Relaxed crystal structures

B2As (C2/m), relaxed in r2SCAN:
{"group": "C2/m", "cell": {"a": 5.146, "b": 18.649, "c": 5.177, "beta": 107.92}, "sites": [["B", "4i", 0.0168, 0, 0.6693], ["B", "4i", 0.3284, 0, 0.9756], ["B", "8j", 0.2313, 0.0473, 0.2226], ["B", "8j", 0.106, 0.0768, 0.8847], ["As", "4h", 0, 0.6083, 0.5], ["As", "8j", 0.2019, 0.1721, 0.7137]]}

BeB6As3 (R-3), relaxed in r2SCAN:
{"group": "R-3", "cell": {"a": 8.822, "c": 10.891}, "sites": [["Be", "6c", 0, 0, 0.4076], ["B", "18f", 0.1025, 0.1271, 0.1231], ["B", "18f", 0.7931, 0.9622, 0.9722], ["As", "18f", 0.1966, 0.2189, 0.2983]]}

B3As (R3), relaxed in r2SCAN:
{"group": "R3", "cell": {"a": 8.482, "c": 10.501}, "sites": [["B", "9b", 0.1009, 0.1316, 0.1305], ["B", "9b", 0.8891, 0.8621, 0.8747], ["B", "9b", 0.7896, 0.9603, 0.9773], ["B", "9b", 0.2261, 0.0443, 0.0337], ["B", "9b", 0.7857, 0.7669, 0.7272], ["As", "9b", 0.2015, 0.2628, 0.3002], ["As", "3a", 0, 0, 0.4176], ["As", "3a", 0, 0, 0.6502]]}
